Relaxed surfaces of AlPO4 (P-1)

Miller indices refer to the conventional cell with roughly a = 6.1 Å, b = 7.5 Å, c = 8.6 Å, alpha = 98.3°, beta = 104.6°, gamma = 102.1°. A slab's termination, or an adsorbate's site, needn't be the most stable one. Unless it was free, the lattice is the bulk crystal's, which may come from another functional.

A (01-1) slab (12 Al, 48 O and 12 P atoms), relaxed in r2SCAN:
72
Lattice="6.1394 0 0 -2.3862 9.9071 0 0 0 24.6627" pbc="T T F"
O -0.052 3.802 6.851
O 3.433 0.074 7.028
O 1.761 2.045 7.036
O 2.575 7.948 7.021
O 2.525 4.434 7.118
O 5.977 0.287 7.359
P 1.295 3.387 7.516
Al 4.444 4.166 7.471
O 4.408 5.961 7.548
P 2.322 9.359 7.628
Al 1.685 0.255 7.653
O 0.681 6.266 7.713
Al 2.457 6.344 7.706
O -0.827 8.299 7.908
P -0.59 6.873 8.259
O 4.302 3.146 8.841
O 1.144 3.52 9.019
O 2.057 9.186 9.127
O 1.878 0.718 9.378
O 2.773 6.23 9.427
O -0.701 6.616 9.764
P 4.311 2.916 10.358
O 4.611 1.493 10.694
P 1.428 0.488 10.794
Al 1.264 3.53 10.813
O -0.673 3.861 10.926
P 2.392 6.399 10.872
O -2.104 9.43 10.939
Al 2.209 9.543 10.863
O 3.045 3.452 10.968
O 1.211 5.382 11.114
Al -0.712 5.677 11.258
O 1.894 7.75 11.263
O 1.089 1.852 11.46
O 0.287 9.798 11.582
O 3.639 5.959 11.71
O 2.291 9.657 12.953
O -0.496 5.817 13.08
O 1.087 3.856 13.203
Al 2.889 0.031 13.404
O 4.036 7.865 13.4
O 0.966 0.326 13.548
O 2.849 1.847 13.737
O 5.271 2.256 13.694
O 1.894 6.185 13.724
Al 0.912 2.178 13.85
Al 3.721 6.072 13.8
P 3.537 9.216 13.791
P 0.748 5.221 13.868
O 3.705 4.215 13.969
P 4.005 2.793 14.305
O 0.491 9 14.899
O 3.157 9.385 15.236
O 0.299 4.991 15.285
O 3.872 6.429 15.535
O 1.033 2.189 15.644
O 4.014 2.562 15.822
P 0.38 8.743 16.403
O 0.618 7.316 16.754
O -0.891 9.35 16.949
Al 0.492 5.453 17.01
P 3.608 6.256 17.035
Al 3.473 9.272 16.956
P 0.881 2.321 17.146
O 1.521 9.654 17.115
Al 3.872 1.542 17.191
O 2.339 5.421 17.303
O 5.791 1.275 17.544
O 0.415 3.663 17.626
O -1.256 5.634 17.635
O 3.355 7.667 17.641
O 2.229 1.906 17.812
